Relaxed point defects in La2GaN3 (C2/c)

Each is one defect in a periodic cell, named by the atoms that it adds and removes. Nearby atoms may have rearranged, and its site needn't be the most stable one. Unless it was free, the lattice is the bulk crystal's, which may come from another functional.

Cu in place of one La atom (CuGa12La23N36, charge -2), loosely relaxed in r2SCAN:
72
Lattice="-8.5642 -5.4658 -0.3353 -8.5642 5.4658 -0.3353 -0.2587 0 -11.9903" pbc="T T T"
N -15.797 -0.974 -12.311
N -10.056 -1.099 -12.011
N -4.269 -1.126 -11.802
La -13.327 -1.19 -11.572
Cu -6.64 1.889 -11.387
La -10.18 4.239 -11.448
La -7.532 -1.028 -11.313
N -10.727 1.904 -10.787
N -7.836 -3.478 -10.701
La -13.146 2.273 -10.657
La -10.3 -3.201 -10.553
Ga -16.068 0.013 -10.641
N -4.867 1.904 -10.642
Ga -10.403 -0.014 -10.406
Ga -4.594 -0.006 -10.229
N -11.731 -1.127 -9.473
N -14.521 0.172 -9.519
N -8.82 4.494 -9.288
N -5.932 -1.028 -9.213
N -8.907 -0.147 -9.182
N -3.104 0.12 -9.034
Ga -12.939 0.034 -8.446
La -9.884 2.246 -8.321
Ga -7.243 0.075 -8.232
La -7.319 -3.148 -8.104
Ga -1.532 0.062 -7.953
N -12.527 1.934 -8.037
La -4.527 2.231 -8.002
N -9.777 -3.492 -7.889
N -6.967 1.942 -7.664
La -10.199 -1.157 -7.278
La -7.252 4.33 -7.205
La -4.347 -1.19 -7.08
N -13.154 -1.094 -6.839
N -10.282 4.377 -6.708
N -7.383 -1.099 -6.588
N -9.921 1.1 -6.021
N -7.099 -4.352 -5.935
N -4.244 1.095 -5.816
La -12.987 1.154 -5.605
La -10.173 -4.296 -5.465
La -7.318 1.143 -5.365
N -10.555 -1.945 -4.801
La -13.033 -2.259 -4.671
Ga -15.884 -0.011 -4.669
N -7.66 3.537 -4.718
N -4.768 -1.953 -4.596
La -10.128 3.198 -4.602
La -7.251 -2.261 -4.478
Ga -10.183 -0.018 -4.431
Ga -4.466 -0.027 -4.222
N -14.294 -0.072 -3.6
N -11.467 1.081 -3.424
N -8.603 -4.378 -3.319
N -8.633 -0.17 -3.311
N -5.744 1.064 -3.195
N -2.879 -0.059 -3.118
Ga -12.776 -0.011 -2.431
La -9.952 -2.237 -2.203
Ga -7.057 -0.014 -2.218
N -12.45 -1.935 -2.028
Ga -1.306 -0.033 -1.992
La -7.137 3.233 -2.038
La -4.251 -2.268 -1.947
N -9.585 3.516 -1.92
N -6.722 -1.909 -1.77
La -9.964 1.144 -1.238
La -7.102 -4.25 -1.121
La -4.081 1.122 -1.104
N -13.044 1.124 -0.845
N -10.138 -4.381 -0.73
N -7.527 1.119 -0.692

Cu in place of one La atom (CuGa12La23N36, atomic moments summing to 1.6 μB), loosely relaxed in r2SCAN:
72
Lattice="-8.5642 -5.4658 -0.3353 -8.5642 5.4658 -0.3353 -0.2587 0 -11.9903" pbc="T T T"
N -10.034 -1.072 -12.024
N -7.192 4.277 -11.877
N -4.316 -1.113 -11.796
La -13.194 -1.158 -11.587
La -10.224 4.25 -11.462
Cu -6.891 2.337 -11.377
La -7.486 -1.025 -11.285
N -10.729 1.906 -10.8
N -7.77 -3.541 -10.722
N -5.131 1.862 -10.74
Ga -16.046 -0.05 -10.616
La -13.166 2.255 -10.642
La -10.206 -3.2 -10.537
Ga -10.372 -0.005 -10.414
Ga -4.636 -0.004 -10.222
N -11.702 -1.152 -9.491
N -14.501 0.112 -9.508
N -8.866 4.498 -9.297
N -5.923 -1.051 -9.193
N -8.879 -0.174 -9.205
N -3.136 0.283 -9.074
Ga -12.912 0.011 -8.445
La -9.886 2.241 -8.32
Ga -7.238 0.064 -8.222
La -7.289 -3.169 -8.082
Ga -1.568 0.082 -7.959
N -12.532 1.921 -8.047
La -4.535 2.24 -7.985
N -9.732 -3.5 -7.871
N -6.995 1.94 -7.675
La -10.166 -1.165 -7.269
La -7.258 4.323 -7.205
La -4.348 -1.196 -7.055
N -13.106 -1.104 -6.829
N -10.33 4.381 -6.733
N -7.391 -1.102 -6.587
N -9.915 1.098 -6.008
N -7.053 -4.349 -5.921
N -4.254 1.105 -5.821
La -12.996 1.144 -5.616
La -10.16 -4.305 -5.464
La -7.324 1.142 -5.376
N -10.494 -1.937 -4.781
La -12.971 -2.266 -4.688
Ga -15.885 0.002 -4.675
N -7.688 3.55 -4.736
N -4.767 -1.95 -4.596
La -10.162 3.195 -4.62
La -7.26 -2.266 -4.481
Ga -10.18 -0.007 -4.41
Ga -4.468 -0.024 -4.226
N -14.335 -0.153 -3.556
N -11.492 1.077 -3.413
N -8.602 -4.376 -3.316
N -8.64 -0.05 -3.249
N -5.752 1.065 -3.201
N -2.9 -0.058 -3.098
Ga -12.783 -0.036 -2.437
La -9.931 -2.245 -2.183
Ga -7.028 -0.04 -2.221
La -7.14 3.215 -2.214
La -4.251 -2.276 -1.952
N -12.424 -1.95 -2.021
Ga -1.318 -0.022 -1.991
N -9.571 3.526 -1.925
N -6.73 -1.94 -1.784
La -9.949 1.162 -1.261
La -7.086 -4.279 -1.113
La -4.139 1.143 -1.124
N -13.081 1.074 -0.839
N -10.134 -4.377 -0.717
N -7.36 1.104 -0.629

Cu in place of one La atom (CuGa12La23N36, charge +2), loosely relaxed in r2SCAN:
72
Lattice="-8.5642 -5.4658 -0.3353 -8.5642 5.4658 -0.3353 -0.2587 0 -11.9903" pbc="T T T"
N -9.957 -1.034 -12.083
N -7.315 4.275 -11.949
N -4.35 -1.14 -11.836
La -13.217 -1.246 -11.567
N -7.403 2.997 -11.619
La -10.266 4.226 -11.458
La -7.477 -1.17 -11.295
N -7.781 -3.489 -10.761
N -10.735 1.888 -10.839
La -13.181 2.203 -10.675
La -10.265 -3.21 -10.569
Ga -16.079 0.065 -10.594
N -4.915 1.855 -10.6
Ga -10.35 -0.012 -10.467
Ga -4.622 -0.063 -10.219
Cu -6.774 2.299 -9.989
N -14.484 0.098 -9.577
N -11.688 -1.153 -9.543
N -8.85 -0.273 -9.296
N -8.813 4.524 -9.298
N -5.926 -1.157 -9.249
N -3.103 0.09 -9.07
Ga -12.888 -0.009 -8.486
La -9.904 2.26 -8.36
Ga -7.228 -0.015 -8.319
La -7.319 -3.17 -8.136
N -12.508 1.894 -8.069
Ga -1.544 0.062 -7.959
N -6.924 1.903 -7.99
La -4.358 2.209 -7.985
N -9.802 -3.498 -7.895
La -10.131 -1.139 -7.295
La -7.202 4.321 -7.262
La -4.352 -1.226 -7.084
N -13.086 -1.121 -6.86
N -10.328 4.37 -6.733
N -7.393 -1.11 -6.648
N -7.027 -4.394 -5.961
N -9.848 1.099 -6.045
N -4.35 1.1 -5.767
La -12.985 1.139 -5.678
La -10.203 -4.341 -5.458
La -7.296 1.145 -5.497
N -10.413 -1.918 -4.774
N -7.647 3.483 -4.83
La -12.946 -2.255 -4.693
Ga -15.893 -0.072 -4.72
La -10.133 3.164 -4.661
La -7.322 -2.379 -4.642
N -4.846 -1.971 -4.599
Ga -10.176 0.01 -4.438
Ga -4.499 -0.059 -4.207
N -14.424 -0.281 -3.504
N -11.575 1.039 -3.494
N -8.622 -4.447 -3.373
N -8.682 0.256 -3.19
N -2.925 -0.076 -3.111
N -5.79 1.03 -3.064
Ga -7.054 -0.235 -2.482
Ga -12.834 -0.084 -2.457
La -7.175 3.127 -2.276
La -9.914 -2.242 -2.201
La -4.302 -2.275 -2
N -12.404 -1.97 -2.008
Ga -1.342 -0.069 -2.015
N -9.584 3.49 -1.946
N -6.849 -1.98 -1.836
La -10.192 1.171 -1.326
La -7.128 -4.343 -1.218
La -4.085 1.126 -1.064
N -13.085 1.056 -0.883
N -10.12 -4.394 -0.749

Cu in place of one La atom (CuGa12La23N36, charge +4), loosely relaxed in r2SCAN:
72
Lattice="-8.5642 -5.4658 -0.3353 -8.5642 5.4658 -0.3353 -0.2587 0 -11.9903" pbc="T T T"
N -9.962 -1.047 -12.06
N -7.254 4.308 -11.878
N -4.395 -1.104 -11.834
La -13.262 -1.138 -11.643
La -10.132 4.243 -11.485
La -7.392 -1.051 -11.379
Cu -7.17 2.437 -11.324
N -10.691 1.926 -10.82
N -7.734 -3.548 -10.719
La -13.139 2.127 -10.656
La -10.115 -3.17 -10.615
Ga -16.057 -0.031 -10.607
Ga -10.338 0.009 -10.453
Ga -4.489 -0.318 -10.15
N -6.373 2.34 -9.624
N -11.675 -1.126 -9.537
N -14.504 0.106 -9.493
N -5.882 -1.166 -9.199
N -8.852 -0.129 -9.219
N -3.1 0.379 -9.19
N -8.835 4.531 -9.224
N -6.83 2.012 -8.571
Ga -12.888 -0.008 -8.453
Ga -7.267 -0.237 -8.294
La -10.051 2.288 -8.311
La -7.323 -3.27 -8.112
N -12.516 1.9 -8.049
Ga -1.568 0.085 -7.94
N -9.869 -3.471 -7.843
La -4.024 2.3 -7.836
La -10.085 -1.088 -7.22
La -7.18 4.415 -7.152
La -4.396 -1.218 -6.983
N -13.157 -1.099 -6.834
N -7.372 -1.053 -6.59
N -1.864 -1.077 -6.402
N -7.114 -4.415 -5.968
N -9.854 1.13 -6.008
N -4.316 1.101 -5.828
La -12.962 1.119 -5.588
La -10.139 -4.298 -5.42
La -7.336 1.121 -5.262
N -10.482 -1.917 -4.788
N -7.631 3.52 -4.787
La -12.983 -2.255 -4.653
Ga -15.879 -0.026 -4.67
N -4.782 -1.962 -4.588
La -10.138 3.212 -4.63
La -7.263 -2.302 -4.445
Ga -10.158 0.004 -4.396
Ga -4.472 -0.032 -4.215
N -14.317 -0.112 -3.563
N -11.47 1.069 -3.401
N -8.593 -4.391 -3.341
N -8.549 0.041 -3.336
N -5.744 1.085 -3.221
N -2.943 -0.021 -3.051
Ga -12.756 -0.063 -2.446
La -9.927 -2.246 -2.175
Ga -6.99 -0.046 -2.237
La -7.11 3.212 -2.21
La -4.233 -2.319 -1.987
N -12.457 -1.981 -1.985
Ga -1.31 -0.024 -2.002
N -9.558 3.534 -1.944
N -6.731 -1.958 -1.83
La -9.917 1.162 -1.275
La -7.078 -4.315 -1.153
La -4.137 1.097 -1.198
N -13.053 0.966 -0.803
N -10.127 -4.36 -0.746
N -7.149 1.119 -0.62

Cu in place of one La atom (CuGa12La23N36, charge -4), loosely relaxed in r2SCAN:
72
Lattice="-8.5642 -5.4658 -0.3353 -8.5642 5.4658 -0.3353 -0.2587 0 -11.9903" pbc="T T T"
N -10.501 -1.03 -12.115
N -7.185 4.13 -11.867
N -4.138 -1.034 -11.814
Cu -7.537 -0.916 -11.713
La -13.173 -1.154 -11.573
La -10.275 4.34 -11.454
N -7.487 -2.714 -11.009
N -10.608 1.93 -10.878
La -9.819 -3.032 -10.644
Ga -16.232 -0.154 -10.634
N -4.933 1.916 -10.6
La -4.941 -2.981 -10.515
La -7.432 2.052 -10.471
Ga -10.344 0.021 -10.444
Ga -4.576 0.029 -10.199
N -14.581 0.145 -9.58
N -11.654 -1.069 -9.412
N -8.752 4.038 -9.156
N -2.963 0.074 -9.097
N -8.934 0.162 -9.09
N -5.742 -0.981 -9.02
Ga -12.978 0.039 -8.491
La -10.178 2.219 -8.268
Ga -7.202 -0.017 -8.225
La -7.169 -3.217 -8.102
Ga -1.39 0.002 -8.039
N -12.691 1.936 -8.016
La -4.297 2.218 -8.048
N -9.627 -3.518 -7.937
N -6.774 1.873 -7.746
La -10.091 -1.145 -7.286
La -7.217 4.222 -7.186
La -4.269 -1.147 -7.05
N -13.156 -1.116 -6.875
N -10.241 4.432 -6.682
N -7.473 -1.112 -6.602
N -9.97 1.103 -5.982
N -7.039 -4.403 -5.948
N -4.139 1.094 -5.811
La -13.036 1.12 -5.633
La -10.145 -4.308 -5.516
La -7.324 1.107 -5.379
N -10.566 -1.941 -4.834
N -7.652 3.473 -4.762
La -13.034 -2.295 -4.722
N -4.679 -1.963 -4.654
Ga -15.898 -0.055 -4.684
La -10.105 3.212 -4.603
La -7.285 -2.321 -4.475
Ga -10.214 -0.029 -4.409
Ga -4.444 -0.024 -4.224
N -14.323 -0.222 -3.636
N -8.625 -4.4 -3.407
N -11.514 1.05 -3.399
N -8.669 -0.138 -3.282
N -5.803 1.013 -3.26
N -2.927 -0.01 -3.044
Ga -12.855 -0.032 -2.44
La -10.108 -2.257 -2.199
N -6.562 -2.058 -2.182
Ga -7.056 -0.16 -2.233
La -4.201 -2.267 -2.066
N -12.565 -1.985 -2.059
Ga -1.309 0.004 -1.994
La -7.081 3.18 -2.027
N -9.563 3.537 -1.968
La -9.94 1.128 -1.255
La -7.126 -4.147 -1.019
La -4.316 1.099 -1.036
N -13.165 1.12 -0.884
N -9.99 -4.28 -0.758
N -7.251 0.898 -0.614

Cu in place of one La atom (CuGa12La23N36, charge -3, atomic moments summing to 0.5 μB), loosely relaxed in r2SCAN:
72
Lattice="-8.5642 -5.4658 -0.3353 -8.5642 5.4658 -0.3353 -0.2587 0 -11.9903" pbc="T T T"
N -15.804 -0.881 -12.32
N -10.062 -1.079 -12.07
N -4.289 -1.111 -11.826
La -13.386 -1.2 -11.581
La -7.485 -0.914 -11.384
La -10.193 4.27 -11.424
N -10.67 1.913 -10.796
N -7.867 -3.437 -10.748
Ga -16.067 0.078 -10.659
N -4.941 1.864 -10.734
La -13.139 2.285 -10.671
La -10.251 -3.147 -10.619
Ga -10.408 -0.01 -10.43
Ga -4.596 -0.016 -10.214
Cu -6.415 2.084 -9.579
N -11.766 -1.088 -9.522
N -14.532 0.298 -9.519
N -5.941 -1.112 -9.261
N -8.78 4.55 -9.275
N -8.915 -0.334 -9.244
N -3.068 -0.008 -9.088
Ga -12.941 0.071 -8.462
Ga -7.277 -0.025 -8.271
La -9.854 2.286 -8.311
La -7.395 -3.137 -8.144
Ga -1.533 0.056 -7.95
N -12.512 1.955 -8.042
N -9.921 -3.48 -7.909
La -4.142 2.237 -7.861
N -7.167 1.912 -7.843
La -10.239 -1.115 -7.275
La -7.16 4.352 -7.224
La -4.376 -1.203 -7.102
N -13.146 -1.037 -6.842
N -10.275 4.359 -6.714
N -7.338 -1.109 -6.612
N -7.239 -4.353 -5.974
N -9.92 1.126 -6.023
N -4.206 1.098 -5.813
La -12.924 1.169 -5.609
La -10.156 -4.285 -5.459
La -7.316 1.141 -5.434
N -10.599 -1.942 -4.809
La -13.096 -2.239 -4.671
Ga -15.89 -0.013 -4.67
N -7.6 3.533 -4.721
N -4.738 -1.946 -4.623
La -10.078 3.224 -4.598
La -7.215 -2.288 -4.487
Ga -10.169 -0.026 -4.448
Ga -4.448 -0.027 -4.232
N -14.264 0.095 -3.655
N -8.551 -0.27 -3.484
N -11.409 1.069 -3.403
N -8.619 -4.382 -3.309
N -5.735 1.08 -3.26
N -2.881 -0.087 -3.118
Ga -12.776 0.008 -2.439
Ga -7.062 -0.017 -2.313
La -10.012 -2.244 -2.236
La -4.22 -2.267 -1.957
N -12.535 -1.931 -2.047
Ga -1.336 -0.02 -1.972
La -7.122 3.185 -1.909
N -9.577 3.536 -1.892
N -6.668 -1.889 -1.813
La -7.103 -4.202 -1.153
La -9.938 1.158 -1.234
La -4.21 1.122 -1.076
N -13.024 1.119 -0.841
N -7.496 1.092 -0.815
N -10.196 -4.338 -0.747

Cu in place of one La atom (CuGa12La23N36, charge -1, atomic moments summing to 0.8 μB), loosely relaxed in r2SCAN:
72
Lattice="-8.5642 -5.4658 -0.3353 -8.5642 5.4658 -0.3353 -0.2587 0 -11.9903" pbc="T T T"
N -10.035 -1.075 -12.023
N -7.222 4.321 -11.892
N -4.282 -1.135 -11.793
La -13.235 -1.173 -11.58
La -10.21 4.248 -11.461
Cu -6.92 2.361 -11.364
La -7.486 -1.004 -11.294
N -10.716 1.904 -10.796
N -7.782 -3.524 -10.712
N -5.119 1.853 -10.738
La -13.152 2.26 -10.655
Ga -16.057 -0.035 -10.617
La -10.212 -3.198 -10.546
Ga -10.383 -0.012 -10.411
Ga -4.629 0 -10.234
N -11.716 -1.154 -9.492
N -14.513 0.116 -9.501
N -8.861 4.495 -9.289
N -5.928 -1.045 -9.2
N -8.893 -0.172 -9.195
N -3.139 0.282 -9.062
Ga -12.919 0.016 -8.445
La -9.878 2.239 -8.325
Ga -7.242 0.065 -8.226
La -7.285 -3.163 -8.085
N -12.53 1.924 -8.051
Ga -1.565 0.082 -7.964
La -4.553 2.236 -8.002
N -9.731 -3.495 -7.875
N -6.999 1.941 -7.672
La -10.176 -1.162 -7.269
La -7.258 4.324 -7.207
La -4.349 -1.193 -7.069
N -13.109 -1.101 -6.83
N -10.322 4.384 -6.728
N -7.382 -1.1 -6.583
N -9.922 1.1 -6.01
N -7.063 -4.351 -5.923
N -4.247 1.102 -5.826
La -12.989 1.142 -5.613
La -10.158 -4.301 -5.465
La -7.325 1.138 -5.374
N -10.511 -1.942 -4.783
La -12.982 -2.271 -4.691
Ga -15.88 -0.001 -4.671
N -7.681 3.548 -4.725
N -4.76 -1.957 -4.606
La -10.151 3.202 -4.615
La -7.252 -2.266 -4.48
Ga -10.174 -0.012 -4.414
Ga -4.464 -0.027 -4.23
N -14.315 -0.128 -3.568
N -11.474 1.074 -3.405
N -8.6 -4.379 -3.312
N -8.633 -0.095 -3.262
N -5.751 1.064 -3.21
N -2.893 -0.068 -3.109
Ga -12.773 -0.035 -2.431
La -9.941 -2.251 -2.182
Ga -7.024 -0.045 -2.219
La -7.135 3.223 -2.174
N -12.437 -1.954 -2.02
Ga -1.321 -0.023 -1.991
La -4.24 -2.277 -1.946
N -9.569 3.523 -1.923
N -6.714 -1.945 -1.782
La -9.926 1.151 -1.253
La -7.077 -4.278 -1.109
La -4.159 1.133 -1.107
N -13.07 1.079 -0.834
N -10.145 -4.378 -0.719
N -7.364 1.094 -0.65

Cu in place of one La atom (CuGa12La23N36, charge +1, atomic moments summing to 0.7 μB), loosely relaxed in r2SCAN:
72
Lattice="-8.5642 -5.4658 -0.3353 -8.5642 5.4658 -0.3353 -0.2587 0 -11.9903" pbc="T T T"
N -9.926 -1.035 -12.087
N -7.36 4.4 -11.979
N -4.357 -1.16 -11.842
N -7.365 3.053 -11.666
La -13.34 -1.287 -11.583
La -10.145 4.186 -11.468
La -7.478 -1.167 -11.29
N -7.803 -3.464 -10.75
N -10.722 1.877 -10.838
La -13.144 2.207 -10.684
La -10.308 -3.214 -10.584
Ga -16.083 0.087 -10.607
N -4.835 1.827 -10.601
Ga -10.362 -0.027 -10.472
Ga -4.587 -0.078 -10.223
Cu -6.8 2.305 -9.977
N -11.712 -1.16 -9.565
N -14.499 0.141 -9.564
N -8.869 -0.275 -9.276
N -8.798 4.532 -9.285
N -5.925 -1.149 -9.241
N -3.101 0.037 -9.033
Ga -12.893 -0.008 -8.499
La -9.89 2.245 -8.353
Ga -7.233 -0.013 -8.313
La -7.33 -3.166 -8.144
N -12.493 1.888 -8.062
Ga -1.537 0.055 -7.952
N -6.944 1.904 -7.971
La -4.381 2.189 -8.006
N -9.819 -3.497 -7.898
La -10.15 -1.147 -7.297
La -7.2 4.322 -7.267
La -4.343 -1.231 -7.091
N -13.084 -1.125 -6.871
N -10.309 4.373 -6.715
N -7.392 -1.11 -6.639
N -7.029 -4.387 -5.961
N -9.854 1.092 -6.046
N -4.363 1.094 -5.766
La -12.983 1.137 -5.677
La -10.209 -4.342 -5.457
La -7.295 1.149 -5.489
N -10.426 -1.926 -4.769
N -7.642 3.483 -4.831
La -12.963 -2.259 -4.699
Ga -15.892 -0.071 -4.724
La -10.125 3.159 -4.653
La -7.321 -2.375 -4.636
N -4.849 -1.975 -4.596
Ga -10.177 0.002 -4.443
Ga -4.505 -0.061 -4.203
N -14.408 -0.273 -3.525
N -11.567 1.036 -3.499
N -8.625 -4.455 -3.375
N -8.684 0.241 -3.204
N -2.927 -0.078 -3.116
N -5.791 1.041 -3.06
Ga -7.056 -0.227 -2.48
Ga -12.83 -0.079 -2.459
La -9.914 -2.249 -2.19
La -7.163 3.16 -2.231
La -4.298 -2.277 -1.992
N -12.405 -1.968 -2.016
Ga -1.346 -0.076 -2.016
N -9.596 3.476 -1.963
N -6.841 -1.967 -1.834
La -10.197 1.159 -1.32
La -7.14 -4.339 -1.196
La -4.086 1.121 -1.035
N -13.044 1.066 -0.886
N -10.121 -4.396 -0.758

Cu in place of one La atom (CuGa12La23N36, charge +3, atomic moments summing to 0.7 μB), loosely relaxed in r2SCAN:
72
Lattice="-8.5642 -5.4658 -0.3353 -8.5642 5.4658 -0.3353 -0.2587 0 -11.9903" pbc="T T T"
N -9.985 -1.039 -12.082
N -7.305 4.19 -11.88
N -4.361 -1.132 -11.84
La -13.141 -1.23 -11.564
N -7.381 2.993 -11.553
La -10.318 4.24 -11.466
La -7.477 -1.157 -11.298
N -7.761 -3.503 -10.79
N -10.736 1.896 -10.839
La -13.192 2.204 -10.675
La -10.258 -3.214 -10.576
N -4.901 1.872 -10.614
Ga -10.349 -0.004 -10.466
Ga -16.074 0.113 -10.535
Ga -4.629 -0.051 -10.223
Cu -6.703 2.273 -9.936
N -14.46 0.077 -9.586
N -11.674 -1.152 -9.526
N -5.928 -1.15 -9.25
N -8.849 -0.272 -9.309
N -8.815 4.527 -9.333
N -3.105 0.091 -9.083
Ga -12.882 -0.009 -8.473
Ga -7.239 -0.016 -8.321
La -9.935 2.259 -8.342
La -7.314 -3.154 -8.106
N -12.515 1.893 -8.065
Ga -1.54 0.061 -7.973
N -6.927 1.905 -7.987
La -4.329 2.214 -7.962
N -9.797 -3.501 -7.902
La -10.119 -1.139 -7.292
La -7.204 4.306 -7.244
La -4.356 -1.225 -7.09
N -13.1 -1.12 -6.854
N -10.316 4.366 -6.751
N -7.405 -1.111 -6.651
N -9.853 1.103 -6.055
N -7.033 -4.402 -5.961
N -4.343 1.103 -5.76
La -12.993 1.142 -5.677
La -10.207 -4.334 -5.463
La -7.304 1.127 -5.512
N -10.415 -1.914 -4.777
N -7.657 3.48 -4.812
La -12.934 -2.249 -4.693
Ga -15.9 -0.064 -4.715
La -10.164 3.164 -4.675
La -7.328 -2.379 -4.638
N -4.852 -1.969 -4.599
Ga -10.184 0.018 -4.443
Ga -4.496 -0.061 -4.206
N -14.452 -0.299 -3.477
N -11.585 1.038 -3.494
N -8.627 -4.429 -3.384
N -8.684 0.291 -3.204
N -2.922 -0.092 -3.11
N -5.795 1.031 -3.066
Ga -7.065 -0.235 -2.477
Ga -12.844 -0.087 -2.457
La -7.202 3.086 -2.385
La -9.922 -2.239 -2.205
La -4.3 -2.275 -2.001
N -12.405 -1.969 -2.009
Ga -1.33 -0.071 -2.025
N -9.557 3.491 -1.945
N -6.858 -1.991 -1.843
La -7.125 -4.319 -1.258
La -10.207 1.171 -1.32
La -4.073 1.132 -1.077
N -13.09 1.048 -0.883
N -10.109 -4.398 -0.756
